Relaxed structures from a DFT study of Ni on Ru's site at the basal ⟨a⟩ edge dislocation in Ru (P63/mmc)

They can include metastable forms and reference structures, such as a clean host or a free molecule. Learned potentials proposed many of the starting structures, and made any amorphous part.

The defect in the perfect supercell (NiRu255), relaxed in PBEsol with the first 18 atoms held:
256
Lattice="21.528 0 0 10.764 16.9908 0 0 0 9.3219" pbc="T T T"
Ru 9.419 6.372 0.775
Ru 12.11 6.372 0.775
Ru 20.183 10.619 0.775
Ru 22.874 10.619 0.775
Ru 10.764 0 1.555
Ru 10.764 4.248 1.555
Ru 21.528 12.743 1.555
Ru 10.764 2.124 3.106
Ru 21.528 14.867 3.106
Ru 9.419 6.372 5.436
Ru 12.11 6.372 5.436
Ru 20.183 10.619 5.436
Ru 22.874 10.619 5.436
Ru 10.764 0 6.216
Ru 10.764 4.248 6.216
Ru 21.528 12.743 6.216
Ru 10.764 2.124 7.767
Ru 21.528 14.867 7.767
Ru 4.034 2.124 0.772
Ru 6.724 2.122 0.776
Ru 9.418 2.123 0.774
Ru 12.111 2.123 0.774
Ru 14.805 2.122 0.777
Ru 17.496 2.122 0.773
Ru 20.199 2.126 0.782
Ru 22.858 2.124 0.782
Ru 4.036 6.371 0.775
Ru 6.727 6.372 0.775
Ru 14.801 6.372 0.775
Ru 17.493 6.37 0.775
Ru 20.183 6.372 0.775
Ru 22.874 6.372 0.775
Ru 6.729 10.621 0.775
Ru 9.419 10.62 0.775
Ru 12.11 10.62 0.774
Ru 14.8 10.621 0.775
Ru 17.492 10.619 0.774
Ru 25.566 10.62 0.775
Ru 9.435 14.867 0.782
Ru 12.095 14.867 0.782
Ru 14.798 14.869 0.772
Ru 17.488 14.87 0.776
Ru 20.181 14.868 0.774
Ru 22.874 14.868 0.774
Ru 25.57 14.869 0.777
Ru 28.26 14.868 0.773
Ni 0.002 0 1.555
Ru 2.682 0.002 1.553
Ru 5.363 0.001 1.555
Ru 8.075 0 1.555
Ru 13.455 0 1.555
Ru 16.167 -0.001 1.556
Ru 18.85 -0.001 1.554
Ru 2.69 4.244 1.551
Ru 5.38 4.247 1.555
Ru 8.074 4.247 1.554
Ru 13.456 4.246 1.555
Ru 16.15 4.247 1.555
Ru 18.84 4.245 1.552
Ru 21.529 4.245 1.554
Ru 5.383 8.496 1.555
Ru 8.075 8.495 1.555
Ru 10.766 8.501 1.555
Ru 13.456 8.494 1.554
Ru 16.147 8.495 1.555
Ru 18.838 8.497 1.555
Ru 21.529 8.491 1.556
Ru 24.22 8.497 1.555
Ru 8.077 12.747 1.552
Ru 10.766 12.746 1.555
Ru 13.455 12.747 1.552
Ru 16.144 12.744 1.555
Ru 18.838 12.744 1.554
Ru 24.22 12.744 1.555
Ru 26.914 12.744 1.555
Ru 2.689 2.121 3.104
Ru 5.381 2.126 3.105
Ru 8.072 2.124 3.105
Ru 13.457 2.124 3.105
Ru 16.148 2.124 3.106
Ru 18.84 2.12 3.105
Ru 21.528 2.125 3.087
Ru 5.381 6.372 3.104
Ru 8.073 6.373 3.105
Ru 10.765 6.37 3.106
Ru 13.456 6.372 3.105
Ru 16.147 6.371 3.105
Ru 18.838 6.366 3.105
Ru 21.528 6.372 3.105
Ru 24.218 6.366 3.104
Ru 8.075 10.625 3.105
Ru 10.765 10.62 3.105
Ru 13.455 10.626 3.104
Ru 16.146 10.62 3.104
Ru 18.837 10.619 3.105
Ru 21.529 10.621 3.106
Ru 24.22 10.619 3.105
Ru 26.912 10.62 3.105
Ru 10.765 14.865 3.088
Ru 13.454 14.872 3.104
Ru 16.145 14.867 3.105
Ru 18.836 14.868 3.104
Ru 24.221 14.867 3.105
Ru 26.913 14.866 3.106
Ru 29.604 14.871 3.105
Ru 1.342 0.001 3.876
Ru 4.038 0.001 3.885
Ru 6.726 0.001 3.884
Ru 9.418 0 3.885
Ru 12.113 0 3.885
Ru 14.804 0 3.884
Ru 17.493 0 3.885
Ru 20.19 0 3.878
Ru 4.036 4.245 3.885
Ru 6.728 4.248 3.885
Ru 9.419 4.248 3.885
Ru 12.111 4.247 3.885
Ru 14.802 4.247 3.885
Ru 17.495 4.245 3.884
Ru 20.186 4.244 3.885
Ru 22.872 4.245 3.885
Ru 6.729 8.496 3.885
Ru 9.42 8.495 3.885
Ru 12.111 8.495 3.885
Ru 14.801 8.496 3.885
Ru 17.493 8.495 3.885
Ru 20.184 8.496 3.885
Ru 22.874 8.496 3.885
Ru 25.565 8.495 3.885
Ru 9.423 12.746 3.885
Ru 12.108 12.747 3.885
Ru 14.8 12.747 3.884
Ru 17.492 12.744 3.885
Ru 20.183 12.744 3.886
Ru 22.875 12.744 3.886
Ru 25.566 12.743 3.885
Ru 28.259 12.746 3.885
Ru 1.344 2.124 5.434
Ru 4.033 2.123 5.437
Ru 6.726 2.124 5.434
Ru 9.418 2.124 5.436
Ru 12.111 2.123 5.436
Ru 14.803 2.123 5.435
Ru 17.497 2.123 5.437
Ru 20.186 2.124 5.435
Ru 4.036 6.371 5.435
Ru 6.728 6.372 5.435
Ru 14.802 6.371 5.435
Ru 17.492 6.371 5.435
Ru 20.183 6.37 5.435
Ru 22.874 6.37 5.435
Ru 6.729 10.621 5.435
Ru 9.42 10.622 5.435
Ru 12.11 10.622 5.435
Ru 14.801 10.621 5.435
Ru 17.492 10.62 5.435
Ru 25.566 10.62 5.435
Ru 9.422 14.868 5.435
Ru 12.107 14.868 5.434
Ru 14.797 14.868 5.436
Ru 17.49 14.868 5.434
Ru 20.182 14.868 5.436
Ru 22.874 14.868 5.436
Ru 25.567 14.868 5.435
Ru 28.261 14.868 5.438
Ru 0.002 0.001 6.214
Ru 2.675 0 6.214
Ru 5.38 0 6.217
Ru 8.072 0 6.216
Ru 13.458 0 6.216
Ru 16.151 0 6.217
Ru 18.856 0 6.215
Ru 2.69 4.247 6.215
Ru 5.383 4.248 6.215
Ru 8.073 4.248 6.216
Ru 13.457 4.248 6.216
Ru 16.148 4.247 6.216
Ru 18.84 4.246 6.215
Ru 21.529 4.243 6.216
Ru 5.383 8.496 6.215
Ru 8.075 8.497 6.216
Ru 10.766 8.498 6.217
Ru 13.456 8.497 6.216
Ru 16.147 8.496 6.215
Ru 18.838 8.494 6.216
Ru 21.529 8.493 6.217
Ru 24.22 8.495 6.216
Ru 8.077 12.745 6.216
Ru 10.766 12.749 6.217
Ru 13.454 12.745 6.216
Ru 16.147 12.744 6.215
Ru 18.837 12.743 6.216
Ru 24.221 12.743 6.216
Ru 26.912 12.743 6.216
Ru 2.691 2.122 7.763
Ru 5.382 2.124 7.764
Ru 8.072 2.124 7.767
Ru 13.456 2.123 7.767
Ru 16.147 2.123 7.765
Ru 18.838 2.122 7.764
Ru 21.528 2.121 7.768
Ru 5.382 6.372 7.766
Ru 8.073 6.373 7.766
Ru 10.765 6.373 7.766
Ru 13.456 6.372 7.767
Ru 16.147 6.372 7.766
Ru 18.839 6.37 7.766
Ru 21.529 6.365 7.766
Ru 24.218 6.37 7.766
Ru 8.075 10.621 7.766
Ru 10.765 10.626 7.766
Ru 13.454 10.621 7.766
Ru 16.146 10.62 7.766
Ru 18.837 10.619 7.766
Ru 21.528 10.618 7.766
Ru 24.22 10.619 7.766
Ru 26.911 10.62 7.766
Ru 10.766 14.871 7.768
Ru 13.455 14.871 7.764
Ru 16.147 14.867 7.765
Ru 18.836 14.868 7.767
Ru 24.221 14.867 7.767
Ru 26.911 14.868 7.765
Ru 29.603 14.87 7.764
Ru 4.038 0.001 8.546
Ru 6.725 0.001 8.545
Ru 9.417 0 8.546
Ru 12.112 0 8.546
Ru 14.805 0 8.546
Ru 17.494 0 8.547
Ru 4.037 4.245 8.546
Ru 6.728 4.248 8.546
Ru 9.419 4.248 8.546
Ru 12.111 4.247 8.546
Ru 14.802 4.247 8.546
Ru 17.493 4.244 8.546
Ru 20.182 4.245 8.549
Ru 22.876 4.245 8.549
Ru 6.729 8.497 8.546
Ru 9.42 8.495 8.547
Ru 12.111 8.495 8.547
Ru 14.802 8.496 8.546
Ru 17.493 8.495 8.546
Ru 20.184 8.496 8.547
Ru 22.875 8.496 8.547
Ru 25.566 8.495 8.546
Ru 9.419 12.746 8.549
Ru 12.113 12.746 8.548
Ru 14.801 12.747 8.546
Ru 17.492 12.744 8.547
Ru 20.183 12.743 8.547
Ru 22.875 12.743 8.547
Ru 25.566 12.743 8.546
Ru 28.258 12.747 8.546
Ru 1.341 0.001 8.553
Ru 20.191 0 8.553
